Monoclinic Sc6N3SO2 from first principles

Sc6N3SO2 was derived from Sc2NO (R-3m; itself a constructed crystal) by replacing 33.3% of the O by S in an ordered pattern.

How was it computed?
Structure relaxed by r2SCAN in our DFT code. Relaxed separately: the hybrid HSE06 (our DFT code) and PBEsol (our DFT code).

Computing times, on virtual CPUs of a shared AMD EPYC server
Method | k-points | One run
r2SCAN (our DFT code) | 7×7×6 | 72 s on 1 CPU
PBEsol (our DFT code) | 7×7×6 | 43 s on 1 CPU
SCAN (VASP) | 7×7×6 | not given
HSE06 (our DFT code) | 7×7×6 | 61 s on 6 CPUs
One run is the wall time to compute the 12-atom cell from scratch, at fixed geometry with those k-points, plus any analysis of its bands, orbitals and charges, which differs between methods.

The formation energy's elemental references include the S8 molecule. HSE06 tends to make a metal's bands too wide and its moments too large, so a GGA is often nearer to measurement. The density of states is a broadened average over interpolated bands, and can be 20% or more from the value at the Fermi level itself.

Where are the atoms?
data_Sc6N3SO2
_symmetry_space_group_name_H-M 'C2/m'
_symmetry_Int_Tables_number 12
_cell_length_a 5.621
_cell_length_b 9.736
_cell_length_c 5.698
_cell_angle_alpha 90
_cell_angle_beta 109.16
_cell_angle_gamma 90
loop_
_atom_site_label
_atom_site_fract_x
_atom_site_fract_y
_atom_site_fract_z
N1 0 0.5 0.5
N2 0 0.1642 0.5
S1 0 0 0
O1 0 0.3326 0
Sc1 0.2577 0 0.7219
Sc2 0.2677 0.1762 0.2709

What is known of its stability?
At 0 K, r2SCAN finds no imaginary vibration at the zone centre. Its r2SCAN energy of mixing from Sc2NO and Sc2NS in the R-3m structure is +80 meV/atom.

What does the calculation predict?
Formation energy (eV/atom): r2SCAN gives −2.489, HSE06 gives −2.353, PBEsol gives −2.384
Volume per atom (Å³): r2SCAN gives 12.27, HSE06 gives 12.18, PBEsol gives 11.98
Bulk modulus (GPa): HSE06 gives 176, PBEsol gives 176
Density of states within 0.4 eV of E_F (states/eV per atom): r2SCAN gives 0.28, HSE06 gives 0.24, PBEsol gives 0.28

It has no band gap in r2SCAN, and the states at the Fermi level are mainly Sc d. It has none in HSE06 either. GAM in the program VASP disagrees on the formation energy, giving −1.661 eV/atom.